Relaxed structures: Pm-3m KZnF3(110) on Pnma La2TiO5(100)

2 cells of KZnF3(110) on 1 of La2TiO5(100), with [001] along [010]; the film is strained by −0.3% and −2.9% in the plane and +1.5% along its normal. The learned potential PET-MAD placed the film on the substrate, for up to three pairs of terminations. DFT then relaxed up to 6 Å on each side of the interface, with the rest of the substrate held and the rest of the film rigid, and the same atoms of each slab alone.

The interface (42 F, 14 K, 16 La, 40 O, 8 Ti and 14 Zn atoms), relaxed in r2SCAN+rVV10:
134
Lattice="3.9194 0 0 0 11.378 0 0 0 56" pbc="T T F"
O 1.032 2.656 7.355
O 2.152 6.862 7.357
La 1.006 8.632 8.058
La 1.021 4.947 8.208
Ti 1.013 1.663 8.772
O 1.003 11.027 8.975
O 2.96 1.522 9.358
O 2.921 8.739 9.358
O 2.931 5.195 9.602
O 0.915 7.019 9.82
O 0.998 3.172 9.919
Ti 2.892 6.992 10.194
La 2.953 10.841 10.606
La 2.953 3.267 11.209
O 2.911 7.204 11.94
O 0.986 10.202 12.069
O 2.939 1.163 12.323
O 0.98 3.755 12.639
La 0.98 8.131 13.283
La 0.98 0.696 13.725
Ti 0.98 4.234 14.358
O 2.939 8.293 14.639
O 0.98 6.08 14.726
O 2.939 4.272 14.845
O 0.98 9.961 15.115
O 2.939 0.391 15.234
O 0.98 2.604 15.32
Ti 2.939 9.923 15.601
La 2.939 6.385 16.235
La 2.939 2.442 16.676
O 2.939 9.444 17.32
O 0.98 6.853 17.637
O 2.939 4.526 17.821
O 0.98 1.934 18.137
La 0.98 8.936 18.782
La 0.98 4.993 19.223
Ti 0.98 1.455 19.856
O 2.939 8.774 20.137
O 0.98 10.988 20.224
O 2.939 1.417 20.343
O 0.98 7.106 20.613
O 2.939 5.298 20.732
O 0.98 3.085 20.818
Ti 2.939 7.144 21.099
La 2.939 10.682 21.733
La 2.939 3.247 22.174
O 2.939 7.623 22.819
O 0.98 10.174 23.118
O 2.935 1.167 23.325
O 1.008 4.018 23.532
La 0.956 8.137 24.339
La 0.964 0.61 24.715
Ti 1.045 4.293 25.269
O 3.033 4.33 25.746
O 1.024 6.106 25.818
O 2.909 8.237 25.814
O 0.935 9.957 26.044
O 1.082 2.612 26.081
O 2.924 0.388 26.256
Ti 2.704 9.942 26.718
La 2.926 6.288 27.221
La 3.082 2.51 27.478
O 2.446 9.736 28.43
O 1.903 4.379 28.473
F 1.087 7.174 28.573
F 1.281 1.497 28.724
Zn 1.724 8.76 29.96
F 3.546 2.914 30.125
Zn 1.569 3.253 30.065
K 3.616 0.108 30.252
F 3.724 8.618 30.404
K 3.686 5.892 30.466
F 1.746 7.294 31.538
F 1.689 10.211 31.52
F 1.633 1.715 31.561
F 1.654 4.496 31.635
Zn 1.673 0.272 32.987
F 3.633 0.252 33.03
K 3.622 3.061 33.036
K 3.653 8.812 33.012
F 3.654 5.933 33.085
Zn 1.695 5.973 33.063
F 1.685 1.698 34.465
F 1.685 4.543 34.465
F 1.685 7.387 34.465
F 1.685 10.232 34.465
K 3.645 0.276 35.912
Zn 1.685 3.12 35.912
F 3.645 3.12 35.912
K 3.645 5.965 35.912
Zn 1.685 8.809 35.912
F 3.645 8.809 35.912
F 1.685 1.698 37.36
F 1.685 4.543 37.36
F 1.685 7.387 37.36
F 1.685 10.232 37.36
Zn 1.685 0.276 38.808
F 3.645 0.276 38.808
K 3.645 3.12 38.808
Zn 1.685 5.965 38.808
F 3.645 5.965 38.808
K 3.645 8.809 38.808
F 1.685 1.698 40.255
F 1.685 4.543 40.255
F 1.685 7.387 40.255
F 1.685 10.232 40.255
K 3.645 0.276 41.703
Zn 1.685 3.12 41.703
F 3.645 3.12 41.703
K 3.645 5.965 41.703
Zn 1.685 8.809 41.703
F 3.645 8.809 41.703
F 1.685 1.698 43.151
F 1.685 4.543 43.151
F 1.685 7.387 43.151
F 1.685 10.232 43.151
Zn 1.685 0.277 44.603
F 3.646 0.255 44.601
K 3.645 3.162 44.574
F 3.646 5.944 44.601
Zn 1.685 5.966 44.603
K 3.645 8.851 44.574
F 1.684 1.825 45.893
F 1.684 7.514 45.893
F 1.683 4.637 46.163
F 1.683 10.326 46.163
Zn 1.685 3.083 47.45
Zn 1.685 8.772 47.45
K 3.642 0.427 47.549
K 3.642 6.116 47.549
F 3.645 3.455 47.577
F 3.645 9.144 47.577
F 1.682 1.644 48.654
F 1.682 7.333 48.654

The strained slab of Pm-3m KZnF3(110) alone (42 F, 14 K and 14 Zn atoms), relaxed in r2SCAN+rVV10:
70
Lattice="3.9194 0 0 0 11.378 0 0 0 33.6" pbc="T T F"
F 1.707 1.665 6.969
F 1.707 7.354 6.969
K 3.667 0.438 8.041
F 3.668 3.461 8.041
K 3.667 6.127 8.041
F 3.668 9.15 8.041
Zn 1.708 3.101 8.17
Zn 1.708 8.79 8.17
F 1.707 4.669 9.432
F 1.707 10.358 9.432
F 1.708 1.848 9.727
F 1.708 7.537 9.727
Zn 1.707 0.298 11.003
F 3.667 0.27 11.009
K 3.667 3.181 11.039
Zn 1.707 5.987 11.003
F 3.667 5.959 11.009
K 3.667 8.87 11.039
F 1.708 1.718 12.458
F 1.708 4.563 12.458
F 1.708 7.407 12.458
F 1.708 10.252 12.458
K 3.667 0.296 13.905
Zn 1.708 3.141 13.905
F 3.667 3.141 13.905
K 3.667 5.985 13.905
Zn 1.708 8.83 13.905
F 3.667 8.83 13.905
F 1.708 1.718 15.353
F 1.708 4.563 15.353
F 1.708 7.407 15.353
F 1.708 10.252 15.353
Zn 1.708 0.296 16.801
F 3.667 0.296 16.801
K 3.667 3.141 16.801
Zn 1.708 5.985 16.801
F 3.667 5.985 16.801
K 3.667 8.83 16.801
F 1.708 1.718 18.248
F 1.708 4.563 18.248
F 1.708 7.407 18.248
F 1.708 10.252 18.248
K 3.667 0.296 19.696
Zn 1.708 3.141 19.696
F 3.667 3.141 19.696
K 3.667 5.985 19.696
Zn 1.708 8.83 19.696
F 3.667 8.83 19.696
F 1.708 1.718 21.144
F 1.708 4.563 21.144
F 1.708 7.407 21.144
F 1.708 10.252 21.144
Zn 1.708 0.298 22.596
F 3.669 0.275 22.594
K 3.668 3.182 22.567
Zn 1.708 5.987 22.596
F 3.669 5.964 22.594
K 3.668 8.871 22.567
F 1.707 1.846 23.886
F 1.707 7.535 23.886
F 1.706 4.658 24.156
F 1.706 10.347 24.156
Zn 1.708 3.103 25.443
Zn 1.708 8.792 25.443
K 3.665 0.448 25.542
K 3.665 6.137 25.542
F 3.668 3.476 25.57
F 3.668 9.165 25.57
F 1.705 1.664 26.647
F 1.705 7.353 26.647
